Relaxed surfaces of ZnBe2S3 (P31)

Miller indices refer to the conventional cell with roughly a = 6.2 Å, c = 17.5 Å. A slab's termination, or an adsorbate's site, needn't be the most stable one. Unless it was free, the lattice is the bulk crystal's, which may come from another functional.

A (10-10) slab (24 Be, 36 S and 12 Zn atoms), relaxed in r2SCAN with the first 24 atoms held:
72
Lattice="6.1605 0 0 0 17.5312 0 0 0 23.0856" pbc="T T F"
S 3.172 2.323 10.494
Zn 3.115 0.004 10.64
Be 5.183 2.954 10.616
S 5.289 5.111 10.626
Zn 3.069 5.848 10.598
S 2.915 8.167 10.621
Zn 5.159 8.744 10.633
S 5.279 11.036 10.633
Be 5.186 14.59 10.647
S 5.294 16.725 10.637
Zn 3.056 11.691 10.658
S 3.154 14.01 10.78
S 0.098 13.817 12.305
Be 6.142 -0.001 12.394
S 6.02 2.129 12.378
Zn 2.04 2.901 12.432
Be 6.156 5.843 12.435
Be 2.014 8.746 12.448
Be 0.023 11.686 12.402
S 1.981 5.192 12.535
S 0.042 7.973 12.548
S 1.969 10.881 12.547
Be 2.043 14.642 12.461
S 1.981 16.799 12.548
S 3.154 13.761 6.919
S 2.897 2.092 6.976
S 5.137 5.273 7.042
S 3.095 8.036 7.16
S 5.1 10.882 7.156
S 5.041 16.766 7.191
Zn 4.822 3.111 7.444
Be 3.295 0.198 7.491
Be 3.365 6.079 7.528
Be 3.372 11.841 7.487
Be 4.776 14.781 7.529
Be 4.843 8.932 7.567
Be 2.056 2.872 8.73
S 1.995 5.045 8.667
S 0.08 7.978 8.728
S 1.969 10.958 8.717
S 1.949 16.86 8.731
Be 0.012 5.834 8.759
Be 2.038 8.798 8.78
Be 6.112 11.674 8.793
S 6.027 13.815 8.845
Zn 2.058 14.562 8.769
Be 6.119 17.514 8.837
S 0.07 2.132 8.954
S 5.044 5.044 14.035
S 3.15 7.975 14.078
S 5.071 10.948 14.079
S 5.063 16.891 14.075
Be 5.139 2.914 14.19
Be 3.09 5.834 14.21
Be 5.118 8.766 14.229
S 2.942 13.816 14.2
Zn 5.141 14.59 14.234
S 3.145 2.132 14.341
Be 3.048 11.65 14.258
Be 3.068 17.503 14.278
Be 1.839 3.207 15.516
Zn 0.351 0.271 15.597
Zn 0.246 6.044 15.587
Zn 1.793 8.973 15.624
Zn 0.312 11.921 15.636
Be 1.766 14.816 15.582
S 0.025 2.451 15.947
S 2.252 5.119 15.987
S 2.255 16.717 16.032
S 5.912 8.172 16.076
S 2.33 11.069 16.123
S 0.016 14.059 16.218

A (10-10) slab (24 Be, 36 S and 12 Zn atoms), relaxed in r2SCAN with the first 24 atoms held:
72
Lattice="6.1605 0 0 0 17.5312 0 0 0 23.1111" pbc="T T F"
S 6.02 2.129 10.636
S 0.098 13.817 10.563
Be 6.142 -0.001 10.652
Zn 2.04 2.901 10.69
Be 6.156 5.843 10.693
Be 2.014 8.746 10.706
Be 0.023 11.686 10.66
Be 2.043 14.642 10.719
S 1.981 5.192 10.793
S 0.042 7.973 10.806
S 1.969 10.881 10.805
S 1.981 16.799 10.806
S 5.058 5.037 12.305
S 3.149 7.973 12.325
S 5.051 10.955 12.315
S 5.062 16.879 12.321
Be 5.12 2.902 12.394
Be 3.108 5.843 12.43
Be 5.095 8.798 12.412
Be 3.052 11.686 12.431
S 2.941 13.817 12.448
Zn 5.122 14.588 12.424
Be 3.081 -0.001 12.479
S 3.151 2.13 12.567
S 2.059 16.963 6.824
S 2.026 5.032 6.909
S 0.054 7.909 6.939
S 1.943 10.921 6.959
S 5.974 13.784 7.045
S 0.038 2.184 7.179
Zn 1.742 14.845 7.411
Be 0.366 0.231 7.533
Be 1.78 3.134 7.497
Be 0.363 5.991 7.478
Be 1.671 8.983 7.47
Be 0.266 11.886 7.499
S 3.18 2.32 8.755
Be 5.205 2.944 8.837
Zn 3.057 5.835 8.801
Zn 5.182 8.709 8.828
Be 5.207 14.555 8.838
Zn 3.101 17.514 8.814
S 5.286 5.111 8.883
S 2.925 8.163 8.877
S 5.242 11.017 8.901
Zn 3.019 11.687 8.859
S 5.311 16.732 8.856
S 3.153 14.015 9.018
S 0.094 2.327 14.094
S 5.998 8.163 14.214
S 2.182 11.045 14.236
S 2.187 16.721 14.219
Zn 0.011 0.012 14.278
Be 2.125 2.897 14.273
S 2.231 5.094 14.252
Zn 6.14 5.816 14.278
Zn 2.09 8.733 14.281
Zn 6.11 11.676 14.315
Be 2.128 14.58 14.282
S 0.078 14.007 14.389
Be 3.361 0.154 15.59
Be 4.743 8.963 15.644
Be 3.434 11.915 15.595
Be 4.857 14.877 15.623
Zn 4.826 3.121 15.699
Be 3.447 6.042 15.65
S 2.893 2.059 16.037
S 3.15 13.872 15.961
S 3.094 7.946 16.18
S 5.041 10.879 16.194
S 5.072 16.804 16.166
S 5.162 5.233 16.291

A (11-20) slab (48 Be, 72 S and 24 Zn atoms), relaxed in r2SCAN with the first 72 atoms held:
144
Lattice="10.6704 0 0 0 17.5312 0 0 0 24.3902" pbc="T T F"
Be 8.854 2.902 10.096
Be 1.813 2.954 10.096
S 8.756 5.037 10.05
S 1.91 5.111 10.052
Zn 1.801 8.744 10.123
Be 8.841 8.798 10.124
S 1.904 11.036 10.063
S 8.754 10.955 10.062
Be 1.831 14.59 10.122
Zn 8.87 14.588 10.121
S 1.92 16.725 10.059
S 8.767 16.879 10.062
Zn 5.334 2.901 10.161
Be 5.32 8.746 10.188
Be 5.351 14.642 10.185
S 5.335 5.192 10.28
S 5.33 10.881 10.296
S 5.341 16.799 10.291
S 0.011 2.323 10.997
S 7.113 7.973 11.022
S 3.589 13.817 11.022
Be 7.129 5.843 11.134
Zn 10.644 5.848 11.138
Be 3.573 11.686 11.143
Zn 0.034 0.004 11.151
Be 3.533 -0.001 11.157
Be 7.13 -0.001 11.189
S 3.419 2.129 11.204
S 7.235 2.13 11.231
Be 3.565 5.843 11.185
S 10.522 8.167 11.235
Be 7.081 11.686 11.162
Zn 10.663 11.691 11.196
S 6.993 13.817 11.233
S 3.662 7.973 11.26
S 0.138 14.01 11.254
S 3.42 5.037 13.131
S 7.245 5.111 13.133
S 3.419 10.955 13.143
S 7.239 11.036 13.143
S 7.255 16.725 13.14
S 3.432 16.879 13.142
Be 3.519 2.902 13.176
Zn 10.669 2.901 13.241
Be 7.148 2.954 13.177
Zn 7.136 8.744 13.204
Be 3.506 8.798 13.205
Zn 3.535 14.588 13.202
Be 7.166 14.59 13.202
Be 10.656 8.746 13.268
Be 0.016 14.642 13.265
S -0.001 5.192 13.36
S 10.665 10.881 13.376
S 0.006 16.799 13.371
S 5.346 2.323 14.077
S 1.777 7.973 14.102
S 8.924 13.817 14.102
Zn 5.369 0.004 14.231
Be 8.868 -0.001 14.237
Be 1.794 5.843 14.214
Zn 5.309 5.848 14.218
Be 1.746 11.686 14.243
Be 8.908 11.686 14.223
Be 1.795 -0.001 14.27
S 1.9 2.13 14.311
S 8.755 2.129 14.284
Be 8.9 5.843 14.265
S 8.997 7.973 14.34
S 5.187 8.167 14.316
Zn 5.328 11.691 14.277
S 1.658 13.817 14.313
S 5.473 14.01 14.334
S 7.251 11.146 6.799
S 3.418 16.987 6.802
S 3.411 5.062 6.903
S 7.252 5.143 6.946
S 7.255 16.746 6.919
S 10.668 5.3 7.018
S 3.42 10.986 6.96
S 10.664 10.9 7.148
S 0.006 16.819 7.178
Zn 7.146 9.067 7.45
Zn 3.521 14.905 7.446
Be 3.546 3.192 7.487
Zn 10.667 3.17 7.494
Be 7.128 3.251 7.485
Be 3.466 9.096 7.513
Be 7.215 14.876 7.511
Be 0.026 8.979 7.577
Be 10.652 14.883 7.574
S 5.353 2.31 7.883
S 1.788 7.98 7.9
S 8.93 13.82 7.903
Be 1.778 5.777 7.976
Zn 5.3 5.782 7.983
Be 8.921 5.782 8.035
Be 1.739 11.617 8.029
Zn 5.361 11.627 8.025
Be 8.896 11.619 7.979
Be 1.811 17.465 8.03
Zn 5.344 17.461 7.972
Be 8.866 17.458 8.021
S 1.907 2.127 8.13
S 8.744 2.126 8.088
S 5.179 8.148 8.129
S 1.648 13.812 8.119
S 9.003 7.971 8.158
S 5.479 13.992 8.16
S 1.929 5.109 16.241
S 8.733 5.055 16.241
S 8.755 10.945 16.249
S 1.919 11.016 16.245
S 1.914 16.727 16.246
S 8.769 16.852 16.242
Be 1.808 2.881 16.328
Be 8.857 2.861 16.326
Zn 5.334 2.822 16.402
Zn 1.785 8.681 16.373
Be 5.31 8.685 16.407
Be 8.854 8.723 16.356
Be 1.817 14.54 16.352
Zn 8.887 14.518 16.374
Be 5.36 14.551 16.406
S 5.342 5.165 16.475
S 5.312 10.887 16.501
S 5.355 16.79 16.493
Be 7.089 6.137 16.821
Be 3.612 11.979 16.834
Be 3.571 0.225 16.864
Zn 0.038 0.332 16.868
Be 7.1 0.283 16.884
Be 3.606 6.127 16.877
Zn 10.646 6.115 16.906
Be 7.041 11.91 16.871
Zn 10.661 12.005 16.936
S 0.005 2.48 17.298
S 7.105 8.05 17.259
S 3.584 13.894 17.261
S 3.416 2.107 17.421
S 7 13.791 17.448
S 7.247 2.151 17.456
S 3.661 7.988 17.48
S 10.515 8.227 17.518
S 0.153 14.105 17.544

A (2-1-11) slab (48 Be, 72 S and 24 Zn atoms), relaxed in r2SCAN with the first 60 atoms held:
144
Lattice="10.6704 0 0 5.3352 17.7997 0 0 0 27.2663" pbc="T T F"
Be 3.573 10.447 11.195
Be 7.081 10.444 11.214
Zn 10.663 10.443 11.248
S 5.341 15.63 11.24
S 14.259 12.566 11.444
Be 3.519 1.444 11.677
Zn 10.669 1.431 11.741
Be 7.148 1.495 11.686
S 6.993 12.53 11.652
S 10.808 12.717 11.706
S 3.42 3.554 12.002
S 7.245 3.627 12.016
Zn 10.704 16.206 12.215
Be 14.203 16.2 12.22
S 10.67 3.667 12.254
Be 7.13 16.195 12.252
S 5.346 0.717 12.464
S 8.755 0.491 12.635
S 1.9 0.487 12.661
Be 3.506 7.246 12.725
Zn 7.136 7.193 12.715
Be 10.656 7.184 12.779
S 3.419 9.381 13.038
S 7.239 9.46 13.052
Be 1.794 4.16 13.208
Zn 5.309 4.164 13.213
Be 8.9 4.151 13.259
S 10.665 9.267 13.254
S 12.448 6.278 13.467
S 8.997 6.237 13.701
S 5.187 6.432 13.71
Zn 14.206 12.949 13.724
Be 7.166 12.951 13.725
Be 10.687 12.991 13.796
S 7.255 15.064 14.033
S 14.102 15.216 14.063
Be 8.908 9.914 14.229
Be 12.417 9.911 14.248
Zn 5.328 9.91 14.282
S 10.676 15.097 14.274
S 8.924 12.033 14.478
Be 8.854 0.911 14.711
Be 1.813 0.962 14.72
S 12.328 11.997 14.686
S 5.473 12.184 14.74
Zn 5.334 0.898 14.774
S 8.756 3.021 15.035
S 1.91 3.094 15.05
Zn 5.369 15.673 15.249
S 5.335 3.134 15.288
Be 8.868 15.667 15.254
Be 12.465 15.662 15.285
S 10.681 0.184 15.498
Zn 12.471 6.66 15.749
S 8.755 17.757 15.669
S 12.57 17.753 15.695
Be 5.32 6.651 15.812
Be 8.841 6.712 15.759
S 8.754 8.848 16.071
S 12.574 8.927 16.086
S 3.359 10.616 6.807
S 14.1 16.418 7.828
S 7.254 16.188 7.905
Zn 14.233 14.254 8.084
Be 12.839 11.172 8.227
Be 7.322 14.241 8.165
Be 10.559 14.257 8.226
S 10.679 16.229 8.17
Zn 4.918 11.041 8.26
S 8.94 13.084 8.327
S 12.31 13.138 8.614
S 5.535 13.232 8.649
S 8.743 4.116 8.891
S 1.917 4.194 8.95
S 5.335 4.313 9.049
Be 8.883 2.171 9.148
Zn 5.35 16.679 9.074
Be 8.864 16.672 9.13
Be 12.487 16.674 9.119
Zn 5.335 2.128 9.151
Be 1.792 2.231 9.158
S 10.689 1.243 9.392
S 3.404 1.03 9.569
S 7.251 1.016 9.604
S 12.56 10.042 9.948
S 8.75 9.921 10.021
Be 3.59 4.58 10.137
Be 7.111 4.597 10.085
Zn 10.63 4.599 10.096
Zn 12.47 7.824 10.067
Be 5.37 7.777 10.2
Be 8.796 7.977 10.22
S 5.334 9.804 10.19
S 7.125 6.8 10.377
S 3.682 6.743 10.629
S 10.5 6.922 10.637
Zn 8.874 13.456 10.638
Be 12.489 13.515 10.746
Be 5.369 13.533 10.804
S 12.602 15.614 10.995
S 8.767 15.743 11.035
Zn 10.642 3.643 16.223
Be 7.13 3.666 16.226
Be 3.56 3.609 16.262
S 5.321 8.731 16.299
S 7.101 5.768 16.519
S 3.659 5.693 16.72
S 10.534 5.894 16.714
Be 3.618 9.722 16.828
Zn 8.891 12.278 16.838
Be 12.475 12.318 16.823
Be 5.374 12.338 16.878
S 12.586 14.522 17.082
S 8.769 14.642 17.094
Be 7.078 9.462 17.339
S 5.35 14.552 17.333
Zn 10.675 9.5 17.387
S 3.587 11.536 17.58
Be 3.524 0.304 17.804
Be 7.147 0.332 17.812
S 6.994 11.472 17.759
Zn 10.663 0.261 17.883
S 10.825 11.705 17.876
Be 14.238 15.427 17.875
Be 7.105 15.474 17.902
Zn 10.704 15.512 17.903
S 3.399 2.488 18.082
S 7.28 2.55 18.083
S 10.653 2.565 18.326
S 10.677 17.569 18.688
Be 3.538 5.609 18.799
S 7.247 17.223 18.789
S 14.082 17.185 18.757
Be 1.732 3.416 18.855
Zn 5.346 3.367 18.938
Be 8.931 3.482 18.889
Be 10.664 6.131 18.866
Zn 7.073 6.206 18.887
S 7.056 8.496 19.235
S 10.808 8.192 19.334
Be 8.926 8.329 19.459
S 1.759 5.219 19.634
S 8.983 5.225 19.776
S 5.179 5.344 19.915
